Relaxed structures: P42/mmc PtS(110) on Fd-3m Si(100)

4 cells of PtS(110) on 8 of Si(100), with [1-11] along [011]; the film is strained by +1.1% and −3.1% in the plane and +1.5% along its normal. The learned potential PET-MAD placed the film on the substrate, for up to three pairs of terminations. DFT then relaxed up to 6 Å on each side of the interface, with the rest of the substrate held and the rest of the film rigid, and the same atoms of each slab alone.

The interface (16 H, 72 Pt, 72 S and 136 Si atoms), relaxed in r2SCAN+rVV10:
296
Lattice="-7.6806 0 0 -3.8403 -15.3612 0 0 0 60.48" pbc="T T F"
H -9.598 -13.702 7.732
H -5.758 -13.702 7.732
H -9.598 -9.861 7.732
H -5.758 -9.861 7.732
H -5.758 -6.021 7.732
H -1.918 -6.021 7.732
H -5.758 -2.181 7.732
H -1.918 -2.181 7.732
H -9.606 -11.671 8.882
H -5.766 -11.671 8.882
H -9.606 -7.83 8.882
H -5.766 -7.83 8.882
H -5.766 -3.99 8.882
H -1.926 -3.99 8.882
H -5.766 -0.15 8.882
H -1.926 -0.15 8.882
Si -9.601 -13.138 9.106
Si -5.761 -13.138 9.106
Si -9.601 -9.298 9.106
Si -5.761 -9.298 9.106
Si -5.761 -5.457 9.106
Si -1.92 -5.457 9.106
Si -5.761 -1.617 9.106
Si -1.92 -1.617 9.106
Si -7.682 -13.466 10.397
Si -3.842 -13.466 10.397
Si -7.682 -9.625 10.397
Si -3.842 -9.625 10.397
Si -7.682 -5.785 10.397
Si -3.842 -5.785 10.397
Si -7.682 -1.945 10.397
Si -3.842 -1.945 10.397
Si -7.68 -11.543 11.754
Si -3.84 -11.543 11.754
Si -7.68 -7.703 11.754
Si -3.84 -7.703 11.754
Si -7.68 -3.863 11.754
Si -3.84 -3.863 11.754
Si -7.68 -0.022 11.754
Si -3.84 -0.022 11.754
Si -9.601 -15.359 13.11
Si -5.761 -15.359 13.11
Si -9.601 -11.519 13.11
Si -5.761 -11.519 13.11
Si -5.761 -7.679 13.11
Si -1.921 -7.679 13.11
Si -5.761 -3.838 13.11
Si -1.921 -3.838 13.11
Si -9.601 -13.441 14.464
Si -5.76 -13.441 14.464
Si -9.601 -9.601 14.464
Si -5.76 -9.601 14.464
Si -5.76 -5.76 14.464
Si -1.92 -5.76 14.464
Si -5.76 -1.92 14.464
Si -1.92 -1.92 14.464
Si -7.681 -13.441 15.822
Si -3.84 -13.441 15.822
Si -7.681 -9.601 15.822
Si -3.84 -9.601 15.822
Si -7.681 -5.76 15.822
Si -3.84 -5.76 15.822
Si -7.681 -1.92 15.822
Si -3.84 -1.92 15.822
Si -7.681 -11.521 17.18
Si -3.84 -11.521 17.18
Si -7.681 -7.681 17.18
Si -3.84 -7.681 17.18
Si -7.681 -3.84 17.18
Si -3.84 -3.84 17.18
Si -3.84 0 17.18
Si 0 0 17.18
Si -9.601 -11.521 18.538
Si -5.76 -11.521 18.538
Si -5.76 -7.681 18.538
Si -1.92 -7.681 18.538
Si -5.76 -3.84 18.538
Si -1.92 -3.84 18.538
Si -5.76 0 18.538
Si -1.92 0 18.538
Si -9.601 -13.441 19.895
Si -5.76 -13.441 19.895
Si -9.601 -9.601 19.895
Si -5.76 -9.601 19.895
Si -5.76 -5.76 19.895
Si -1.92 -5.76 19.895
Si -5.76 -1.92 19.895
Si -1.92 -1.92 19.895
Si -7.681 -13.441 21.253
Si -3.84 -13.441 21.253
Si -7.681 -9.601 21.253
Si -3.84 -9.601 21.253
Si -7.681 -5.76 21.253
Si -3.84 -5.76 21.253
Si -7.681 -1.92 21.253
Si -3.84 -1.92 21.253
Si -7.681 -11.521 22.611
Si -3.84 -11.521 22.611
Si -7.681 -7.681 22.611
Si -3.84 -7.681 22.611
Si -7.681 -3.84 22.611
Si -3.84 -3.84 22.611
Si -3.84 0 22.611
Si 0 0 22.611
Si -9.601 -11.521 23.969
Si -5.76 -11.521 23.969
Si -5.76 -7.681 23.969
Si -1.92 -7.681 23.969
Si -5.76 -3.84 23.969
Si -1.92 -3.84 23.969
Si -5.76 0 23.969
Si -1.92 0 23.969
Si -9.601 -13.441 25.326
Si -5.76 -13.441 25.326
Si -9.601 -9.601 25.326
Si -5.76 -9.601 25.326
Si -5.76 -5.76 25.326
Si -1.92 -5.76 25.326
Si -5.76 -1.92 25.326
Si -1.92 -1.92 25.326
Si -3.838 -1.996 26.636
Si -3.889 -13.461 26.741
Si -7.686 -13.426 26.667
Si -3.87 -9.667 26.686
Si -7.68 -9.527 26.697
Si -3.815 -5.798 26.728
Si -7.667 -5.666 26.707
Si -7.663 -1.896 26.672
Si -3.926 -0.055 27.926
Si -7.785 -11.478 28.009
Si -3.801 -7.779 28.05
Si -4.04 -11.547 28.125
Si -7.699 -7.563 28.068
Si -3.623 -3.861 28.092
Si -7.491 -3.74 28.093
Si -0.246 -0.041 28.102
Si -9.747 -15.324 29.206
Si -9.735 -11.404 29.334
Si -5.759 -7.928 29.322
Si -1.663 -3.237 29.434
Si -2.188 -0.786 29.366
Si -6.005 -11.774 29.504
Si -1.917 -7.629 29.472
Si -5.493 -3.666 29.475
Si -9.196 -13.425 30.394
Si -6.519 -9.758 30.605
Si -2.525 -5.559 30.562
Si -5.242 -1.556 30.711
Si -6.921 -13.571 30.881
Si -4.916 -5.477 30.912
Si -8.97 -9.445 30.962
Pt -8.538 -4.181 31.44
Pt -3.084 -0.567 31.527
Pt -5.474 -7.635 31.585
Pt -9.868 -11.535 31.68
Si -7.013 -2.434 32.029
S -9.949 -13.831 32.646
S -5.358 -9.857 32.607
S -2.553 -8.58 32.629
S -8.055 -6.255 32.588
S -3.367 -2.645 32.583
S -0.796 -0.853 32.732
S -6.824 -12.61 32.888
S -5.069 -4.887 33.039
Pt -7.163 -10.468 33.846
Pt -3.349 -10.351 33.84
Pt -5.346 -2.758 33.818
Pt -8.029 -14.257 33.903
Pt -4.176 -14.311 33.894
Pt -2.228 -6.68 33.861
Pt -6.238 -6.538 34.005
Pt -1.559 -2.7 34.002
S -3.919 -12.341 35.069
S -9.122 -10.589 35.136
S -6.837 -8.552 35.096
S -2.001 -4.73 35.099
S -4.902 -0.816 35.07
S -6.134 -14.476 35.193
S -4.24 -6.809 35.203
S -7.254 -2.869 35.209
Pt -2.931 -0.997 36.345
Pt -9.68 -12.459 36.359
Pt -5.803 -12.508 36.4
Pt -8.714 -8.666 36.387
Pt -4.88 -8.669 36.373
Pt -3.865 -4.862 36.431
Pt -7.747 -4.803 36.365
Pt -6.783 -0.959 36.403
S -10.164 -14.418 37.588
S -5.364 -10.578 37.588
S -8.244 -6.738 37.588
S -3.444 -2.897 37.588
S -7.764 -12.5 37.666
S -2.963 -8.66 37.666
S -5.843 -4.82 37.666
S -1.043 -0.979 37.666
Pt -8.244 -14.42 38.875
Pt -4.403 -14.417 38.874
Pt -7.283 -10.577 38.874
Pt -3.444 -10.58 38.875
Pt -6.324 -6.74 38.875
Pt -2.483 -6.736 38.874
Pt -5.363 -2.896 38.874
Pt -1.524 -2.899 38.875
S -3.924 -12.498 40.084
S -6.804 -8.658 40.084
S -2.004 -4.818 40.084
S -4.884 -0.977 40.084
S -6.323 -14.42 40.163
S -9.204 -10.58 40.163
S -4.403 -6.74 40.163
S -7.284 -2.9 40.163
Pt -9.684 -12.5 41.371
Pt -5.843 -12.497 41.37
Pt -8.723 -8.656 41.37
Pt -4.884 -8.66 41.371
Pt -7.764 -4.819 41.371
Pt -3.923 -4.816 41.37
Pt -6.803 -0.976 41.37
Pt -2.964 -0.979 41.371
S -10.164 -14.418 42.58
S -5.364 -10.578 42.58
S -8.244 -6.738 42.58
S -3.444 -2.897 42.58
S -7.764 -12.5 42.659
S -2.963 -8.66 42.659
S -5.843 -4.82 42.659
S -1.043 -0.979 42.659
Pt -8.244 -14.42 43.868
Pt -4.403 -14.417 43.866
Pt -7.283 -10.577 43.866
Pt -3.444 -10.58 43.868
Pt -6.324 -6.74 43.868
Pt -2.483 -6.736 43.866
Pt -5.363 -2.896 43.866
Pt -1.524 -2.899 43.868
S -3.924 -12.498 45.076
S -6.804 -8.658 45.076
S -2.004 -4.818 45.076
S -4.884 -0.977 45.076
S -6.323 -14.42 45.155
S -9.204 -10.58 45.155
S -4.403 -6.74 45.155
S -7.284 -2.9 45.155
Pt -9.684 -12.5 46.364
Pt -5.843 -12.497 46.362
Pt -8.723 -8.656 46.362
Pt -4.884 -8.66 46.364
Pt -7.764 -4.819 46.364
Pt -3.923 -4.816 46.362
Pt -6.803 -0.976 46.362
Pt -2.964 -0.979 46.364
S -10.164 -14.418 47.572
S -5.364 -10.578 47.572
S -8.244 -6.738 47.572
S -3.444 -2.897 47.572
S -7.764 -12.5 47.651
S -2.963 -8.66 47.651
S -5.843 -4.82 47.651
S -1.043 -0.979 47.651
Pt -8.234 -14.443 48.827
Pt -3.433 -10.603 48.827
Pt -6.314 -6.763 48.827
Pt -1.513 -2.922 48.827
Pt -4.394 -14.438 48.877
Pt -7.275 -10.598 48.877
Pt -2.474 -6.758 48.877
Pt -5.354 -2.917 48.877
S -6.334 -14.477 50.122
S -3.953 -12.48 50.056
S -9.214 -10.637 50.122
S -6.833 -8.64 50.056
S -4.414 -6.796 50.122
S -2.032 -4.8 50.056
S -7.294 -2.956 50.122
S -4.913 -0.96 50.056
Pt -5.964 -12.429 51.264
Pt -8.844 -8.588 51.264
Pt -4.043 -4.748 51.264
Pt -6.924 -0.908 51.264
Pt -9.728 -12.612 51.389
Pt -4.928 -8.771 51.389
Pt -7.808 -4.931 51.389
Pt -3.008 -1.091 51.389
S -10.456 -14.392 52.627
S -5.656 -10.552 52.627
S -8.536 -6.712 52.627
S -3.736 -2.871 52.627
S -7.804 -12.698 52.705
S -3.004 -8.858 52.705
S -5.884 -5.018 52.705
S -1.084 -1.177 52.705
Pt -5.004 -14.307 52.811
Pt -7.884 -10.467 52.811
Pt -3.084 -6.627 52.811
Pt -5.964 -2.787 52.811

The strained slab of P42/mmc PtS(110) alone (72 Pt and 72 S atoms), relaxed in r2SCAN+rVV10:
144
Lattice="-7.6806 0 0 -3.8403 -15.3612 0 0 0 33.6" pbc="T T F"
Pt -10.35 -12.332 6.629
Pt -5.549 -8.488 6.626
Pt -8.43 -4.652 6.63
Pt -3.628 -0.806 6.625
S -10.255 -14.562 6.696
S -5.456 -10.718 6.697
S -8.334 -6.883 6.696
S -3.537 -3.036 6.697
S -8.137 -12.405 6.76
S -3.336 -8.565 6.758
S -6.217 -4.725 6.76
S -1.416 -0.884 6.758
Pt -4.505 -14.488 8.015
Pt -7.386 -10.648 8.016
Pt -2.585 -6.807 8.015
Pt -5.465 -2.968 8.017
Pt -8.427 -14.265 8.141
Pt -3.627 -10.424 8.14
Pt -6.506 -6.585 8.141
Pt -1.707 -2.743 8.14
S -4.002 -12.483 9.292
S -6.882 -8.643 9.293
S -2.081 -4.802 9.291
S -4.962 -0.963 9.293
S -6.422 -14.324 9.351
S -9.303 -10.484 9.351
S -4.501 -6.644 9.351
S -7.383 -2.803 9.35
Pt -5.898 -12.456 10.584
Pt -9.752 -12.434 10.553
Pt -8.779 -8.616 10.584
Pt -4.952 -8.594 10.554
Pt -7.832 -4.754 10.553
Pt -3.978 -4.776 10.585
Pt -6.859 -0.935 10.584
Pt -3.032 -0.914 10.554
S -10.232 -14.35 11.772
S -5.432 -10.51 11.772
S -8.312 -6.67 11.772
S -3.512 -2.829 11.772
S -7.832 -12.432 11.851
S -3.031 -8.592 11.851
S -5.912 -4.752 11.851
S -1.111 -0.911 11.851
Pt -8.312 -14.352 13.06
Pt -4.471 -14.349 13.059
Pt -7.351 -10.509 13.059
Pt -3.512 -10.512 13.06
Pt -6.392 -6.672 13.06
Pt -2.551 -6.668 13.059
Pt -5.431 -2.828 13.059
Pt -1.592 -2.831 13.06
S -6.391 -14.352 14.347
S -3.992 -12.43 14.269
S -9.272 -10.512 14.347
S -6.872 -8.59 14.269
S -4.471 -6.672 14.347
S -2.072 -4.75 14.269
S -7.352 -2.832 14.347
S -4.952 -0.909 14.269
Pt -9.752 -12.432 15.556
Pt -5.911 -12.429 15.555
Pt -8.791 -8.588 15.555
Pt -4.952 -8.592 15.556
Pt -7.832 -4.752 15.556
Pt -3.991 -4.748 15.555
Pt -6.871 -0.908 15.555
Pt -3.032 -0.911 15.556
S -10.232 -14.35 16.765
S -7.832 -12.432 16.843
S -5.432 -10.51 16.765
S -3.031 -8.592 16.843
S -8.312 -6.67 16.765
S -5.912 -4.752 16.843
S -3.512 -2.829 16.765
S -1.111 -0.911 16.843
Pt -8.312 -14.352 18.052
Pt -4.471 -14.349 18.051
Pt -7.351 -10.509 18.051
Pt -3.512 -10.512 18.052
Pt -6.392 -6.672 18.052
Pt -2.551 -6.668 18.051
Pt -5.431 -2.828 18.051
Pt -1.592 -2.831 18.052
S -6.391 -14.352 19.34
S -3.992 -12.43 19.261
S -9.272 -10.512 19.34
S -6.872 -8.59 19.261
S -4.471 -6.672 19.34
S -2.072 -4.75 19.261
S -7.352 -2.832 19.34
S -4.952 -0.909 19.261
Pt -9.752 -12.432 20.549
Pt -5.911 -12.429 20.547
Pt -8.791 -8.588 20.547
Pt -4.952 -8.592 20.549
Pt -7.832 -4.752 20.549
Pt -3.991 -4.748 20.547
Pt -6.871 -0.908 20.547
Pt -3.032 -0.911 20.549
S -10.232 -14.35 21.757
S -7.832 -12.432 21.836
S -5.432 -10.51 21.757
S -3.031 -8.592 21.836
S -8.312 -6.67 21.757
S -5.912 -4.752 21.836
S -3.512 -2.829 21.757
S -1.111 -0.911 21.836
Pt -8.302 -14.375 23.012
Pt -3.501 -10.535 23.012
Pt -6.382 -6.694 23.012
Pt -1.581 -2.854 23.012
Pt -4.462 -14.37 23.062
Pt -7.343 -10.53 23.062
Pt -2.542 -6.689 23.062
Pt -5.422 -2.849 23.062
S -4.021 -12.412 24.241
S -6.901 -8.572 24.241
S -2.1 -4.732 24.241
S -4.981 -0.891 24.241
S -6.402 -14.409 24.306
S -9.283 -10.569 24.306
S -4.482 -6.728 24.306
S -7.362 -2.888 24.306
Pt -6.032 -12.361 25.448
Pt -8.912 -8.52 25.448
Pt -4.112 -4.68 25.448
Pt -6.992 -0.84 25.448
Pt -9.796 -12.544 25.573
Pt -4.996 -8.703 25.573
Pt -7.876 -4.863 25.573
Pt -3.076 -1.023 25.573
S -10.524 -14.324 26.811
S -5.724 -10.484 26.811
S -8.604 -6.644 26.811
S -3.804 -2.803 26.811
S -7.872 -12.63 26.889
S -3.072 -8.79 26.889
S -5.952 -4.95 26.889
S -1.152 -1.109 26.889
Pt -5.072 -14.239 26.996
Pt -7.952 -10.399 26.996
Pt -3.152 -6.559 26.996
Pt -6.032 -2.719 26.996
